Relaxed structures from a DFT study of the aqueous cleavage of the Si-N bond of Si(NH2)3-NHBH2 (a cluster model of SiBN) by OH⁻; 3 further explicit waters

They can include metastable forms and fragments. Learned potentials proposed many of the starting structures.

The reactants' complex (1 B, 16 H, 4 N, 4 O and 1 Si atoms, charge -1, singlet), relaxed in B3LYP-D4 in a continuum of water:
26
pbc="F F F"
B 0.305 -2.305 -1.124
N 0.257 -1.323 -0.13
Si -1.102 -0.738 0.798
N -0.334 0.104 2.104
N -2.115 -2.091 1.051
N -2.076 0.458 0.027
O 0.689 2.621 1.037
O -0.625 1.294 -2.408
O 2.99 0.059 -0.033
O 1.709 1.895 -1.314
H -0.686 -2.931 -1.425
H 1.351 -2.53 -1.692
H 1.144 -0.828 0.029
H 0.451 -0.36 2.56
H -0.944 0.495 2.823
H -1.726 -3.002 1.282
H -3.039 -1.972 1.461
H -2.992 0.201 -0.335
H -2.091 1.406 0.399
H 1.083 2.384 0.142
H 0.277 1.541 -2.033
H -1.129 0.978 -1.626
H 3.447 -0.499 -0.678
H 2.54 0.796 -0.585
H 0.372 1.762 1.401
H 2.245 2.584 -1.731

The products' complex (1 B, 16 H, 4 N, 4 O and 1 Si atoms, charge -1, singlet), relaxed in B3LYP-D4 in a continuum of water:
26
pbc="F F F"
B 1.942 2.567 0.394
N 1.723 1.472 1.213
Si -1.378 -0.465 0.068
N -2.264 -0.378 1.558
N -1.348 0.982 -0.932
N -2.325 -1.536 -0.908
O 0.144 -0.837 0.42
O 0.846 -1.708 2.781
O 0.23 0.259 -3.164
O 1.889 -1.246 -1.448
H 2.622 3.492 0.782
H 1.449 2.592 -0.712
H 2.115 1.404 2.149
H -1.798 0.019 2.371
H -3.236 -0.075 1.537
H -0.783 1.752 -0.573
H -2.258 1.357 -1.2
H -2.598 -2.436 -0.519
H -2.085 -1.643 -1.892
H 1.156 0.655 0.941
H 1.809 -1.788 2.735
H 0.57 -1.38 1.864
H 0.883 -0.3 -2.689
H -0.378 0.55 -2.431
H 1.879 -2.195 -1.636
H 1.199 -1.113 -0.708

An intermediate (1 B, 16 H, 4 N, 4 O and 1 Si atoms, charge -1, singlet), relaxed in B3LYP-D4 in a continuum of water:
26
pbc="F F F"
B -2.307 1.413 2.513
N -1.242 0.636 2.083
Si -0.74 0.134 0.396
N -0.143 -0.477 -1.593
N -2.171 -0.782 0.054
N -0.462 1.756 -0.229
O 2.76 -0.813 -0.586
O 0.619 -0.667 0.938
O 1.952 -3.112 -1.523
O 2.398 1.853 -0.617
H -2.484 1.636 3.696
H -3.085 1.888 1.707
H -0.629 0.279 2.815
H -0.777 -0.157 -2.33
H 0.789 -0.127 -1.826
H -2.442 -1.101 -0.87
H -2.967 -0.723 0.681
H -0.677 1.945 -1.207
H -0.834 2.514 0.339
H 2.278 -2.221 -1.152
H 1.429 -0.747 0.341
H 3.526 -0.993 -0.022
H 1.428 1.899 -0.431
H -0.087 -1.495 -1.667
H 2.587 0.869 -0.618
H 1.282 -3.409 -0.891

An intermediate (1 B, 16 H, 4 N, 4 O and 1 Si atoms, charge -1, singlet), relaxed in B3LYP-D4 in a continuum of water:
26
pbc="F F F"
B -0.897 1.652 -2.722
N -0.344 1.139 -1.563
Si -0.931 0.089 -0.095
N -2.6 0.19 -0.577
N -0.203 1.27 1.023
N 0.127 -1.238 -0.675
O 2.368 0.604 1.797
O 2.836 -0.918 -0.488
O -1.364 -0.886 1.389
O 0.778 -1.482 2.954
H -2.074 1.493 -2.993
H -0.218 2.282 -3.516
H 0.654 1.337 -1.475
H -3.324 -0.362 -0.13
H -2.875 0.521 -1.496
H -0.177 2.228 0.676
H -0.613 1.277 1.956
H -0.047 -2.152 -0.258
H 0.118 -1.347 -1.69
H 1.456 0.893 1.486
H 2.699 0.077 1.036
H 1.83 -1.045 -0.535
H 1.43 -0.812 2.658
H -1.804 -1.718 1.167
H 3.192 -1.803 -0.317
H -0.017 -1.291 2.387
